Relaxed structures from a DFT study of C on O's site next to interstitial Cu in Al2O3 (R-3c)

They can include metastable forms, forms that only their symmetry keeps from distorting, and reference structures, such as a clean host or a free molecule. Many lattices were held, and may come from another functional. Learned potentials proposed many of the starting structures, and made any amorphous part.

A supercell with the defect (32 Al, 1 C, 1 Cu and 47 O atoms, charge -1), relaxed in r2SCAN:
81
Lattice="4.7596 8.2438 0 9.5191 0 0 4.7596 -2.7479 -8.6642" pbc="T T T"
Al 9.557 -0.003 -8.46
Al 14.295 0.014 -8.413
Al 11.896 4.126 -8.429
Al 16.663 4.111 -8.316
O 5.681 -1.438 -7.698
O 7.91 -0.092 -7.73
O 10.465 -1.372 -7.594
O 12.647 -0.108 -7.563
O 10.261 1.48 -7.601
O 14.982 1.545 -7.643
O 8.074 2.732 -7.559
O 12.804 2.764 -7.584
O 10.245 3.996 -7.593
O 14.993 4.033 -7.578
O 12.648 5.622 -7.617
O 17.398 5.61 -7.561
Al 7.126 1.35 -6.723
Al 11.891 1.386 -6.739
Al 9.534 5.493 -6.729
Al 14.288 5.505 -6.736
Al 7.171 -1.278 -6.504
Al 14.289 2.75 -6.262
Al 11.894 -1.38 -6.243
Al 9.517 2.755 -6.245
O 8.905 -1.488 -5.469
C 6.37 0.134 -5.49
O 10.936 5.332 -5.479
O 3.992 -1.536 -5.388
O 11.18 0.109 -5.414
O 8.683 1.411 -5.397
O 13.283 1.443 -5.418
O 11.153 2.621 -5.418
O 6.397 2.738 -5.436
O 8.766 4.219 -5.408
O 13.543 4.244 -5.415
O 15.755 5.489 -5.412
Al 4.698 0.056 -4.687
Al 9.52 0.02 -4.575
Al 7.133 4.116 -4.567
Al 11.895 4.076 -4.593
Cu 6.849 -1.289 -4.359
Al 7.079 1.346 -4.137
Al 11.884 1.376 -4.097
Al 9.478 5.459 -4.078
Al 14.303 5.5 -4.11
O 3.298 -0.006 -3.278
O 12.618 2.868 -3.254
O 5.464 1.273 -3.184
O 10.273 1.268 -3.229
O 7.847 2.852 -3.25
O 5.671 4.126 -3.243
O 10.44 4.109 -3.243
O 7.843 5.367 -3.239
O 12.642 5.396 -3.23
O 15.015 6.978 -3.247
O 8.126 0.042 -3.127
O 10.159 6.836 -3.012
Al 9.496 2.743 -2.413
Al 4.755 2.752 -2.416
Al 7.144 6.865 -2.414
Al 11.931 6.875 -2.177
Al 4.763 -0.001 -1.948
Al 9.539 0.012 -1.914
Al 7.132 4.117 -1.932
Al 11.896 4.12 -1.932
O 1.667 -0.121 -1.113
O 4.038 1.48 -1.117
O 8.797 1.503 -1.07
O 6.231 2.751 -1.07
O 10.971 2.757 -1.11
O 4.047 4.02 -1.115
O 8.784 4.018 -1.098
O 6.408 5.605 -1.087
O 8.574 6.882 -1.06
O 6.414 -0.114 -1.025
O 11.215 5.588 -1.014
O 13.385 6.879 -1.02
Al 2.39 1.381 -0.342
Al 7.16 1.379 -0.225
Al 4.773 5.48 -0.224
Al 9.508 5.505 -0.246

A supercell with the defect (32 Al, 1 C, 1 Cu and 47 O atoms, charge -1), relaxed in HSE06:
81
Lattice="4.7596 8.2438 0 9.5191 0 0 4.7596 -2.7479 -8.6642" pbc="T T T"
Al 9.556 -0.003 -8.458
Al 14.291 0.015 -8.413
Al 11.895 4.125 -8.429
Al 16.661 4.111 -8.309
O 5.674 -1.439 -7.702
O 7.906 -0.096 -7.734
O 10.463 -1.372 -7.592
O 12.645 -0.109 -7.564
O 10.26 1.48 -7.601
O 14.978 1.546 -7.644
O 8.071 2.731 -7.558
O 12.802 2.765 -7.584
O 10.243 3.996 -7.592
O 14.99 4.033 -7.575
O 12.643 5.622 -7.616
O 17.395 5.61 -7.56
Al 7.124 1.348 -6.725
Al 11.892 1.386 -6.74
Al 9.53 5.49 -6.728
Al 14.285 5.506 -6.735
Al 7.151 -1.28 -6.515
Al 14.29 2.749 -6.258
Al 11.893 -1.38 -6.241
Al 9.517 2.754 -6.243
O 8.908 -1.49 -5.465
C 6.373 0.132 -5.49
O 10.934 5.342 -5.474
O 3.993 -1.537 -5.39
O 11.18 0.11 -5.414
O 8.685 1.41 -5.397
O 13.285 1.441 -5.419
O 11.155 2.622 -5.418
O 6.396 2.74 -5.434
O 8.768 4.219 -5.409
O 13.542 4.244 -5.413
O 15.756 5.489 -5.411
Al 4.703 0.049 -4.686
Al 9.522 0.021 -4.577
Al 7.137 4.118 -4.568
Al 11.894 4.078 -4.594
Cu 6.922 -1.286 -4.358
Al 7.077 1.349 -4.139
Al 11.886 1.375 -4.097
Al 9.485 5.465 -4.078
Al 14.306 5.499 -4.106
O 3.298 -0.007 -3.279
O 7.848 2.853 -3.25
O 12.618 2.868 -3.254
O 5.464 1.277 -3.184
O 10.272 1.268 -3.23
O 5.673 4.127 -3.24
O 10.441 4.111 -3.242
O 7.847 5.368 -3.239
O 12.646 5.392 -3.223
O 15.014 6.979 -3.246
O 8.121 0.042 -3.12
O 10.169 6.852 -3.032
Al 9.496 2.743 -2.415
Al 4.755 2.753 -2.417
Al 7.144 6.865 -2.417
Al 11.923 6.874 -2.169
Al 4.763 0 -1.951
Al 9.536 0.011 -1.912
Al 7.132 4.117 -1.931
Al 11.896 4.119 -1.931
O 1.666 -0.122 -1.114
O 4.038 1.479 -1.119
O 8.795 1.504 -1.07
O 6.23 2.751 -1.069
O 10.969 2.757 -1.111
O 4.046 4.018 -1.112
O 8.782 4.018 -1.098
O 6.407 5.606 -1.087
O 8.575 6.881 -1.063
O 6.41 -0.115 -1.022
O 11.21 5.589 -1.015
O 13.382 6.877 -1.018
Al 2.39 1.382 -0.35
Al 7.159 1.379 -0.226
Al 4.772 5.48 -0.224
Al 9.505 5.504 -0.246

A supercell with the defect (32 Al, 1 C, 1 Cu and 47 O atoms, charge -1), relaxed in PBEsol:
81
Lattice="4.7596 8.2438 0 9.5191 0 0 4.7596 -2.7479 -8.6642" pbc="T T T"
Al 9.558 -0.003 -8.459
Al 14.298 0.014 -8.407
Al 11.896 4.125 -8.427
Al 16.665 4.111 -8.312
O 5.682 -1.443 -7.704
O 7.908 -0.091 -7.733
O 10.466 -1.371 -7.593
O 12.647 -0.109 -7.561
O 10.26 1.481 -7.601
O 14.984 1.546 -7.642
O 8.078 2.731 -7.558
O 12.806 2.763 -7.584
O 10.245 3.996 -7.593
O 14.992 4.029 -7.58
O 12.653 5.622 -7.624
O 17.397 5.614 -7.56
Al 7.131 1.347 -6.728
Al 11.89 1.386 -6.741
Al 9.534 5.496 -6.734
Al 14.29 5.502 -6.74
Al 7.177 -1.29 -6.496
Al 14.292 2.746 -6.261
Al 11.892 -1.378 -6.241
Al 9.518 2.756 -6.245
O 8.896 -1.489 -5.473
C 6.367 0.131 -5.497
O 10.951 5.337 -5.495
O 3.993 -1.538 -5.386
O 11.176 0.111 -5.413
O 8.678 1.411 -5.396
O 13.28 1.446 -5.417
O 11.153 2.621 -5.417
O 6.402 2.735 -5.439
O 8.771 4.224 -5.409
O 13.547 4.243 -5.416
O 15.751 5.49 -5.413
Al 4.694 0.058 -4.687
Al 9.511 0.017 -4.574
Al 7.134 4.118 -4.569
Al 11.898 4.079 -4.595
Cu 6.808 -1.281 -4.349
Al 7.079 1.345 -4.138
Al 11.88 1.376 -4.095
Al 9.479 5.461 -4.078
Al 14.299 5.5 -4.109
O 3.299 -0.007 -3.279
O 7.846 2.853 -3.252
O 12.618 2.87 -3.253
O 5.463 1.269 -3.187
O 10.27 1.267 -3.227
O 5.671 4.126 -3.245
O 10.443 4.11 -3.247
O 7.841 5.366 -3.241
O 12.641 5.398 -3.231
O 15.011 6.98 -3.249
O 8.124 0.043 -3.126
O 10.153 6.823 -2.992
Al 9.495 2.744 -2.415
Al 4.756 2.752 -2.42
Al 7.143 6.864 -2.418
Al 11.937 6.875 -2.175
Al 4.763 -0.001 -1.942
Al 9.542 0.014 -1.909
Al 7.132 4.117 -1.931
Al 11.896 4.119 -1.929
O 1.67 -0.124 -1.115
O 4.041 1.483 -1.118
O 8.797 1.506 -1.069
O 6.231 2.749 -1.072
O 10.969 2.758 -1.11
O 4.05 4.02 -1.117
O 8.785 4.018 -1.099
O 6.408 5.606 -1.088
O 8.572 6.882 -1.06
O 6.413 -0.115 -1.021
O 11.222 5.586 -1.007
O 13.388 6.882 -1.016
Al 2.391 1.382 -0.343
Al 9.509 5.506 -0.251
Al 7.162 1.379 -0.226
Al 4.774 5.479 -0.226

A supercell with the defect (32 Al, 1 C, 1 Cu and 47 O atoms, charge -1), relaxed in RPBE:
81
Lattice="4.7596 8.2438 0 9.5191 0 0 4.7596 -2.7479 -8.6642" pbc="T T T"
Al 9.557 -0.004 -8.458
Al 14.296 0.015 -8.407
Al 11.895 4.125 -8.427
Al 16.664 4.11 -8.309
O 5.675 -1.443 -7.704
O 7.908 -0.088 -7.731
O 10.462 -1.371 -7.593
O 12.648 -0.105 -7.561
O 10.262 1.476 -7.6
O 14.985 1.543 -7.643
O 8.073 2.73 -7.558
O 12.801 2.763 -7.584
O 10.245 3.998 -7.595
O 14.992 4.033 -7.579
O 12.653 5.619 -7.624
O 17.398 5.61 -7.56
Al 7.129 1.345 -6.729
Al 11.891 1.386 -6.74
Al 9.533 5.494 -6.735
Al 14.288 5.503 -6.74
Al 7.166 -1.29 -6.5
Al 14.292 2.745 -6.26
Al 11.892 -1.378 -6.241
Al 9.518 2.755 -6.245
O 8.897 -1.485 -5.474
C 6.361 0.134 -5.504
O 10.955 5.336 -5.501
O 3.993 -1.534 -5.387
O 11.175 0.107 -5.412
O 8.68 1.409 -5.398
O 13.285 1.445 -5.416
O 11.151 2.623 -5.417
O 6.399 2.738 -5.438
O 8.77 4.22 -5.41
O 13.544 4.24 -5.416
O 15.756 5.49 -5.413
Al 4.699 0.056 -4.685
Al 9.513 0.018 -4.574
Al 7.136 4.118 -4.568
Al 11.898 4.079 -4.595
Cu 6.842 -1.271 -4.347
Al 7.077 1.345 -4.145
Al 11.882 1.375 -4.095
Al 9.481 5.463 -4.08
Al 14.301 5.5 -4.109
O 3.295 -0.007 -3.278
O 7.848 2.849 -3.253
O 12.62 2.865 -3.253
O 5.465 1.271 -3.189
O 10.273 1.272 -3.228
O 5.668 4.126 -3.244
O 10.44 4.111 -3.248
O 7.844 5.369 -3.241
O 12.649 5.396 -3.224
O 15.012 6.977 -3.248
O 8.121 0.052 -3.12
O 10.15 6.824 -2.995
Al 9.495 2.745 -2.416
Al 4.757 2.751 -2.42
Al 7.143 6.864 -2.418
Al 11.933 6.874 -2.169
Al 4.761 0 -1.943
Al 9.541 0.015 -1.908
Al 7.133 4.116 -1.931
Al 11.897 4.118 -1.929
O 1.667 -0.12 -1.114
O 4.039 1.479 -1.118
O 8.795 1.503 -1.068
O 6.236 2.749 -1.073
O 10.972 2.758 -1.11
O 4.048 4.022 -1.115
O 8.783 4.022 -1.099
O 6.406 5.602 -1.089
O 8.574 6.883 -1.058
O 6.408 -0.111 -1.021
O 11.218 5.581 -1.007
O 13.391 6.882 -1.016
Al 2.391 1.382 -0.344
Al 9.508 5.506 -0.25
Al 7.161 1.379 -0.227
Al 4.774 5.479 -0.226
